Relaxed structures from a DFT study of As on Ga's site at the As core of the 90° Shockley partial in GaAs (F-43m)

They can include metastable forms and reference structures, such as a clean host or a free molecule. Learned potentials proposed many of the starting structures, and made any amorphous part.

The defect in the dipole's cell (As289Ga287, charge +2), relaxed in r2SCAN:
576
Lattice="19.6274 -19.6999 0.0151 21.968 19.6999 -0.0305 0 0 16.0337" pbc="T T T"
Ga 22.727 -15.985 0.011
As 15.68 -13.532 0.011
As 22.626 -13.532 0.007
Ga 18 -12.709 0.011
As 10.979 -10.267 0.018
As 17.969 -10.249 0.008
As 24.883 -10.228 0.002
Ga 20.288 -9.433 0.006
As 20.322 -6.974 0.006
As 27.213 -6.975 0.005
Ga 22.64 -6.153 0.004
Ga 29.518 -6.171 0.027
Ga 8.6 -6.133 0.014
Ga 15.7 -6.148 0.002
As 36.22 -3.783 -0.002
As 8.509 -3.668 0.017
As 15.821 -3.689 -0.001
As 22.757 -3.693 0.002
As 29.601 -3.713 0.029
Ga 3.818 -2.874 0.012
Ga 18.182 -2.873 0.004
Ga 25.078 -2.871 -0.002
As 18.515 -0.427 0.002
Ga 1.124 0.424 0.015
As 35.431 2.842 0.019
As 21.136 2.873 -0.004
As 14.348 3.003 -0.004
Ga 23.469 3.71 -0.007
Ga 37.752 3.71 -0.008
Ga 16.639 3.755 -0.003
As 30.618 6.041 0.002
As 16.707 6.188 0.007
As 23.58 6.163 -0.003
Ga 32.942 6.941 0.002
Ga 19.003 6.995 -0.002
Ga 25.911 6.972 -0.001
As 12.132 9.419 -0.009
As 19.023 9.44 0.004
As 25.949 9.434 -0.004
Ga 14.428 10.216 0.028
Ga 28.276 10.248 0.006
Ga 21.322 10.264 -0.005
As 21.284 12.719 -0.006
As 28.251 12.716 -0.009
Ga 16.685 13.472 -0.006
Ga 23.588 13.54 -0.013
As 23.48 15.998 -0.02
Ga 18.843 16.805 -0.019
As 3.473 -0.418 0.063
Ga 7.897 0.426 0.07
Ga 30.557 3.528 0.138
As 14.4 12.654 0.071
Ga 13.894 0.62 0.244
Ga 31.889 -2.847 0.276
As 32.529 -0.475 0.669
Ga 11.619 0.619 1.338
As 34.719 -0.636 1.828
Ga 12.175 -6.069 1.947
As 12.232 -3.581 1.862
Ga 24.311 0.425 1.94
As 10.964 2.937 1.904
As 16.983 -16.819 2.011
Ga 19.286 -15.983 2.013
As 19.17 -13.532 2.011
As 26.044 -13.499 1.991
Ga 14.47 -12.748 2.017
Ga 21.473 -12.71 2.009
As 14.466 -10.266 2.009
As 21.439 -10.257 2.007
As 28.307 -10.252 1.993
Ga 30.616 -9.498 2.005
Ga 9.816 -9.407 2.026
Ga 16.8 -9.437 2.014
Ga 23.74 -9.43 2.008
As 30.609 -7.074 2.012
As 16.838 -6.968 2.019
As 23.767 -6.98 2.007
As 9.828 -6.913 2.014
Ga 19.175 -6.156 2.012
Ga 26.073 -6.174 2.004
As 5.027 -3.679 2.023
As 19.299 -3.694 2.018
As 26.161 -3.72 2.003
Ga 35.109 -3.046 2.039
Ga 21.637 -2.861 2.004
Ga 28.463 -2.931 2.013
Ga 14.668 -2.827 1.983
As 28.806 -0.483 1.972
As 21.954 -0.412 1.984
Ga 17.476 0.43 2.02
Ga 39.269 0.427 1.961
As 4.239 2.875 2
As 17.708 2.878 2.003
As 24.623 2.871 1.989
Ga 34.13 3.571 2.023
Ga 20.017 3.706 2.001
Ga 26.994 3.669 2.011
Ga 6.489 3.766 1.963
Ga 13.21 3.827 1.979
As 27.087 6.135 1.996
As 34.101 6.07 2
As 13.267 6.242 2.006
As 20.125 6.159 2.002
Ga 29.446 6.908 2.022
Ga 8.701 7.019 1.951
Ga 15.574 6.99 2.012
Ga 22.435 6.989 2.001
As 15.579 9.424 2.026
As 22.472 9.446 2.001
As 29.468 9.405 2.001
Ga 17.871 10.244 2.008
Ga 24.787 10.267 1.998
As 17.832 12.691 2.008
As 24.763 12.729 1.994
Ga 20.117 13.526 1.997
Ga 27.082 13.557 1.997
As 20.004 15.981 1.984
Ga 22.286 16.814 1.978
As 21.969 19.272 1.974
Ga 32.892 -6.285 2.119
Ga 7.346 -2.812 2.06
As 15.171 -0.406 2.064
Ga 4.642 0.431 2.059
As 32.851 -3.862 2.243
As 7.03 -0.355 2.2
As 31.709 2.718 2.162
Ga 31.107 0.282 2.457
As 11.757 -0.372 3.672
Ga 11.17 -2.772 3.919
As 38.095 -0.43 3.923
Ga 27.642 0.397 3.906
Ga 35.71 0.404 3.899
Ga 9.856 3.815 3.937
As 9.845 6.24 3.949
As 20.439 -16.823 4.016
Ga 22.726 -15.986 4.016
As 15.678 -13.545 4.014
As 22.616 -13.54 4.013
Ga 17.998 -12.718 4.014
Ga 24.906 -12.715 4.009
As 10.981 -10.268 4.025
As 17.971 -10.26 4.013
As 24.864 -10.272 4.01
Ga 27.159 -9.475 4.002
Ga 13.303 -9.397 4.006
Ga 20.289 -9.44 4.011
As 20.325 -6.983 4.011
As 27.157 -7.044 4.009
As 13.322 -6.906 3.985
Ga 29.467 -6.33 4.014
Ga 22.638 -6.155 4.009
Ga 15.678 -6.118 4.02
Ga 8.672 -6.026 4.024
As 29.456 -3.918 4.004
As 36.249 -3.781 4.047
As 22.752 -3.699 4.006
As 15.77 -3.648 4.03
As 8.694 -3.513 4.027
Ga 3.789 -2.886 4.015
Ga 18.151 -2.854 4.016
Ga 25.067 -2.877 4.001
As 3.453 -0.429 4.014
As 25.336 -0.424 3.975
Ga 1.126 0.425 3.992
Ga 20.846 0.426 4.012
As 28.141 2.823 4.028
As 35.418 2.85 3.996
As 14.287 2.884 3.966
As 21.141 2.874 4.002
As 7.575 2.993 3.988
Ga 16.585 3.697 4.005
Ga 23.475 3.707 3.995
Ga 37.752 3.698 3.978
As 16.681 6.147 4.014
As 23.592 6.166 3.997
Ga 32.938 6.939 4.008
Ga 12.137 7.025 4.008
Ga 18.983 6.967 4.006
Ga 25.924 6.987 3.997
As 12.129 9.448 4.012
As 19.011 9.418 4.008
As 25.969 9.455 3.996
Ga 14.44 10.198 4.041
Ga 21.31 10.252 4.004
Ga 28.303 10.281 3.998
As 21.274 12.708 4
As 28.308 12.77 3.991
Ga 16.693 13.474 4.028
Ga 23.576 13.53 3.994
As 23.459 15.986 3.984
Ga 18.858 16.818 3.988
As 18.492 -0.408 4.063
Ga 14.058 0.421 4.06
Ga 30.564 3.6 4.125
As 30.596 6.087 4.066
As 14.424 12.623 4.079
Ga 31.67 -3.049 4.251
Ga 8.055 0.61 4.261
As 31.138 -0.655 4.801
Ga 10.323 0.613 5.353
As 28.829 -0.63 5.773
As 34.788 -0.486 5.943
Ga 39.261 0.42 5.93
As 10.943 2.932 5.917
As 16.963 -16.827 6.016
Ga 19.272 -15.993 6.018
As 19.161 -13.54 6.021
As 26.044 -13.5 6.025
Ga 14.508 -12.706 6.018
Ga 21.466 -12.72 6.02
As 21.43 -10.266 6.019
As 28.308 -10.255 6.006
As 14.484 -10.238 6.006
Ga 30.611 -9.481 6.034
Ga 9.817 -9.405 6.028
Ga 16.814 -9.427 6.015
Ga 23.73 -9.443 6.012
As 30.605 -7.054 6.041
As 16.85 -6.966 6.011
As 23.751 -6.995 6.015
As 9.828 -6.912 6.027
Ga 19.183 -6.154 6.013
Ga 26.056 -6.206 6.013
Ga 12.173 -6.066 6.008
As 26.117 -3.761 6.014
As 5.005 -3.705 6.01
As 19.304 -3.696 6.01
As 12.225 -3.574 6.005
Ga 28.416 -3.033 5.988
Ga 21.64 -2.866 6.009
Ga 35.081 -2.949 6.023
Ga 7.316 -2.835 6.012
As 21.951 -0.417 6.01
Ga 4.488 0.433 6.036
Ga 24.269 0.441 5.984
As 4.235 2.885 6.006
As 17.691 2.87 6.013
As 24.605 2.883 6.004
Ga 13.233 3.731 5.976
Ga 20.011 3.694 6.006
Ga 26.963 3.701 5.994
Ga 34.237 3.684 6.034
Ga 6.499 3.765 6.018
As 34.155 6.147 6.009
As 13.256 6.174 5.997
As 20.121 6.151 6.01
As 27.071 6.161 6.008
Ga 8.706 7.01 5.97
Ga 15.557 6.965 6.021
Ga 22.434 6.978 6.003
Ga 29.415 6.971 6.034
As 15.576 9.403 6.041
As 22.47 9.436 6.005
As 29.455 9.446 6.015
Ga 17.872 10.22 6.017
Ga 24.785 10.255 6.001
As 17.845 12.663 6.018
As 24.755 12.716 5.996
Ga 20.122 13.527 6.004
Ga 27.072 13.536 5.99
As 20.015 15.985 5.993
Ga 22.296 16.822 5.991
As 21.988 19.282 5.966
Ga 32.903 -6.298 6.095
Ga 14.635 -2.795 6.058
As 6.783 -0.414 6.095
Ga 17.325 0.428 6.069
As 31.909 2.819 6.142
As 32.872 -3.868 6.176
As 14.928 -0.342 6.197
Ga 32.556 0.436 6.454
As 10.19 -0.398 7.675
Ga 10.826 -2.796 7.919
As 25.455 -0.419 7.925
Ga 27.832 0.425 7.864
Ga 35.931 0.383 7.9
Ga 9.87 3.782 7.934
As 20.44 -16.824 8.022
Ga 22.727 -15.987 8.025
As 15.681 -13.534 8.026
As 22.625 -13.535 8.023
Ga 18 -12.709 8.027
Ga 24.905 -12.674 8.017
As 10.981 -10.261 8.036
As 17.968 -10.25 8.024
As 24.878 -10.233 8.018
Ga 13.313 -9.423 8.014
Ga 20.287 -9.433 8.022
Ga 27.182 -9.434 8.01
As 20.32 -6.975 8.023
As 27.201 -6.988 8.019
As 13.352 -6.948 7.993
Ga 22.637 -6.153 8.02
Ga 29.507 -6.202 8.037
Ga 8.599 -6.128 8.03
Ga 15.7 -6.147 8.019
As 36.236 -3.795 8.008
As 8.509 -3.665 8.033
As 15.822 -3.687 8.017
As 22.751 -3.693 8.018
As 29.56 -3.746 8.029
Ga 3.82 -2.876 8.027
Ga 18.182 -2.872 8.021
Ga 25.069 -2.865 8.008
As 18.515 -0.426 8.02
As 38.235 -0.44 7.968
Ga 1.13 0.423 8.023
Ga 20.841 0.427 8.004
As 35.45 2.82 8.017
As 7.624 2.89 8.001
As 21.134 2.873 8.013
As 28.168 2.858 7.971
As 14.349 3.003 8.014
Ga 23.466 3.71 8.008
Ga 37.76 3.709 8.003
Ga 16.639 3.756 8.016
As 30.596 6.107 8.029
As 9.838 6.211 7.969
As 16.708 6.189 8.026
As 23.579 6.164 8.013
Ga 32.938 6.948 8.012
Ga 12.138 6.987 8
Ga 19.004 6.993 8.017
Ga 25.908 6.977 8.013
As 12.132 9.416 8.01
As 19.025 9.437 8.024
As 25.946 9.438 8.012
Ga 14.433 10.201 8.046
Ga 21.323 10.263 8.011
Ga 28.271 10.259 8.018
As 21.287 12.717 8.008
As 28.249 12.725 8.006
Ga 16.692 13.463 8.013
Ga 23.589 13.539 8.004
As 23.482 15.996 7.994
Ga 18.858 16.796 7.999
As 3.478 -0.42 8.077
Ga 7.896 0.424 8.085
Ga 30.574 3.624 8.075
As 14.41 12.637 8.086
Ga 31.873 -3.022 8.226
Ga 13.894 0.62 8.265
As 32.438 -0.634 8.724
Ga 11.621 0.619 9.35
As 34.728 -0.607 9.791
As 12.233 -3.577 9.879
As 28.702 -0.478 9.921
As 10.964 2.937 9.921
As 16.995 -16.817 10.023
Ga 19.296 -15.98 10.028
As 19.173 -13.53 10.027
As 26.044 -13.5 10.008
Ga 14.471 -12.751 10.03
Ga 21.476 -12.708 10.025
As 14.466 -10.267 10.025
As 21.439 -10.256 10.024
As 28.306 -10.253 10.011
Ga 30.615 -9.5 10.024
Ga 9.817 -9.398 10.04
Ga 16.8 -9.437 10.031
Ga 23.74 -9.43 10.025
As 30.605 -7.073 10.031
As 16.839 -6.968 10.036
As 23.765 -6.98 10.023
As 9.829 -6.906 10.03
Ga 19.176 -6.155 10.03
Ga 26.069 -6.175 10.019
Ga 12.176 -6.064 9.963
As 5.027 -3.678 10.042
As 19.3 -3.694 10.036
As 26.153 -3.719 10.015
Ga 35.119 -3.026 10.023
Ga 21.638 -2.86 10.022
Ga 28.454 -2.938 10.02
Ga 14.67 -2.824 10
As 21.958 -0.411 10.003
Ga 17.479 0.429 10.041
Ga 24.313 0.429 9.952
Ga 39.308 0.436 9.97
As 4.238 2.875 10.016
As 17.71 2.878 10.022
As 24.627 2.874 10.002
Ga 34.153 3.552 10.019
Ga 20.019 3.705 10.02
Ga 27 3.672 10.005
Ga 6.489 3.764 9.979
Ga 13.21 3.827 9.996
As 27.083 6.141 10.01
As 34.102 6.059 10.008
As 13.268 6.243 10.024
As 20.126 6.157 10.022
Ga 8.701 7.018 9.969
Ga 15.575 6.989 10.032
Ga 22.436 6.988 10.019
Ga 29.428 6.953 10.033
As 15.58 9.424 10.05
As 22.473 9.445 10.019
As 29.46 9.436 10.021
Ga 17.873 10.241 10.029
Ga 24.788 10.267 10.016
As 17.836 12.689 10.028
As 24.764 12.729 10.012
Ga 20.124 13.519 10.014
Ga 27.082 13.558 10.016
As 20.014 15.972 10.001
Ga 22.295 16.811 9.997
As 21.994 19.272 9.991
Ga 32.897 -6.316 10.131
Ga 7.346 -2.811 10.078
As 15.175 -0.405 10.083
Ga 4.642 0.431 10.075
As 31.684 2.765 10.116
As 32.874 -3.885 10.238
As 7.031 -0.354 10.216
Ga 30.938 0.395 10.335
As 11.755 -0.37 11.687
Ga 11.17 -2.77 11.936
As 38.158 -0.444 11.931
Ga 27.644 0.409 11.929
Ga 35.804 0.393 11.927
As 20.442 -16.821 12.035
Ga 22.729 -15.984 12.034
As 15.683 -13.54 12.028
As 22.619 -13.537 12.03
Ga 18.004 -12.714 12.029
Ga 24.908 -12.712 12.026
As 10.983 -10.264 12.038
As 17.973 -10.256 12.03
As 24.867 -10.268 12.027
Ga 27.162 -9.468 12.018
Ga 13.306 -9.394 12.02
Ga 20.292 -9.438 12.029
As 20.328 -6.98 12.029
As 27.16 -7.034 12.025
As 13.324 -6.904 12.001
Ga 29.468 -6.315 12.033
Ga 22.641 -6.152 12.027
Ga 15.679 -6.116 12.037
Ga 8.672 -6.025 12.042
As 29.457 -3.893 12.023
As 36.244 -3.76 12.05
As 22.758 -3.696 12.024
As 15.772 -3.647 12.048
As 8.694 -3.512 12.045
Ga 3.792 -2.886 12.035
Ga 18.154 -2.854 12.035
Ga 25.075 -2.874 12.022
As 3.46 -0.428 12.035
As 25.339 -0.42 11.993
Ga 1.135 0.428 12.014
Ga 20.856 0.426 12.034
As 28.145 2.836 12.031
As 35.444 2.843 12.004
As 14.288 2.884 11.983
As 21.147 2.874 12.02
As 7.574 2.994 12.005
Ga 16.585 3.697 12.022
Ga 23.482 3.705 12.011
Ga 37.774 3.705 11.992
Ga 9.857 3.816 11.953
As 16.682 6.147 12.034
As 9.845 6.242 11.967
As 23.593 6.165 12.017
Ga 32.945 6.945 12.013
Ga 12.137 7.028 12.025
Ga 18.983 6.967 12.025
Ga 25.925 6.984 12.014
As 19.013 9.418 12.028
As 12.129 9.452 12.032
As 25.969 9.454 12.016
Ga 21.312 10.251 12.023
Ga 28.301 10.287 12.024
As 21.276 12.707 12.02
As 28.307 12.774 12.014
Ga 16.691 13.485 12.039
Ga 23.578 13.529 12.014
As 23.462 15.985 12.005
Ga 18.872 16.802 12.006
As 18.5 -0.408 12.083
Ga 14.057 0.421 12.076
Ga 30.556 3.654 12.093
As 30.592 6.124 12.063
Ga 14.439 10.205 12.062
As 14.421 12.635 12.107
Ga 31.702 -3.098 12.243
Ga 8.053 0.611 12.279
As 31.064 -0.663 12.622
As 32.873 0.812 13.061
Ga 10.322 0.614 13.37
As 28.84 -0.588 13.825
As 10.943 2.933 13.933
As 16.966 -16.821 14.038
Ga 19.276 -15.989 14.039
As 19.163 -13.536 14.039
As 26.045 -13.497 14.042
Ga 14.519 -12.699 14.034
Ga 21.469 -12.716 14.037
As 21.434 -10.262 14.036
As 14.487 -10.233 14.022
As 28.309 -10.25 14.023
Ga 9.817 -9.41 14.044
Ga 16.818 -9.424 14.032
Ga 23.735 -9.437 14.03
As 16.853 -6.964 14.027
As 23.759 -6.988 14.033
As 9.828 -6.916 14.043
Ga 19.186 -6.152 14.031
Ga 26.066 -6.194 14.034
Ga 12.172 -6.068 14.025
As 5.005 -3.705 14.031
As 19.308 -3.695 14.027
As 26.138 -3.747 14.033
As 12.225 -3.575 14.021
Ga 28.442 -3.007 14.032
Ga 35.047 -2.984 14.032
Ga 21.645 -2.865 14.028
Ga 7.316 -2.835 14.031
As 34.802 -0.475 13.98
As 21.966 -0.417 14.033
Ga 24.291 0.439 14.014
Ga 39.272 0.429 13.961
As 4.235 2.887 14.025
As 17.693 2.869 14.03
As 24.612 2.881 14.024
Ga 13.233 3.732 13.992
Ga 20.013 3.694 14.022
Ga 26.969 3.696 14.009
Ga 34.268 3.713 14.043
Ga 6.499 3.767 14.036
As 13.256 6.175 14.014
As 20.122 6.151 14.027
As 27.075 6.155 14.027
As 34.161 6.166 14.022
Ga 8.707 7.015 13.987
Ga 15.556 6.969 14.038
Ga 22.435 6.978 14.021
As 22.47 9.435 14.024
As 29.459 9.434 14.037
Ga 17.87 10.227 14.032
Ga 24.786 10.253 14.021
As 17.84 12.673 14.032
As 24.756 12.714 14.016
Ga 20.121 13.526 14.024
Ga 27.072 13.536 14.012
As 20.014 15.983 14.018
Ga 22.295 16.822 14.01
As 21.994 19.284 13.987
Ga 30.61 -9.471 14.051
As 30.601 -7.041 14.06
Ga 32.891 -6.266 14.119
Ga 14.635 -2.796 14.074
As 6.785 -0.414 14.115
Ga 4.489 0.436 14.058
Ga 17.326 0.427 14.085
As 31.906 2.851 14.096
Ga 29.422 6.953 14.059
As 15.575 9.408 14.06
As 32.826 -3.829 14.24
As 14.928 -0.343 14.212
As 10.191 -0.399 15.694
Ga 10.827 -2.798 15.936
As 20.439 -16.822 16.043
Ga 24.906 -12.669 16.035
Ga 13.312 -9.428 16.031
Ga 27.187 -9.423 16.028
As 13.351 -6.951 16.009
As 25.48 -0.427 15.961
As 38.2 -0.432 15.97
Ga 20.842 0.427 16.019
Ga 27.867 0.414 15.973
Ga 35.884 0.412 16.001
As 28.153 2.844 16.005
As 7.625 2.892 16.019
Ga 9.87 3.784 15.951
As 9.839 6.213 15.985
Ga 12.138 6.99 16.015
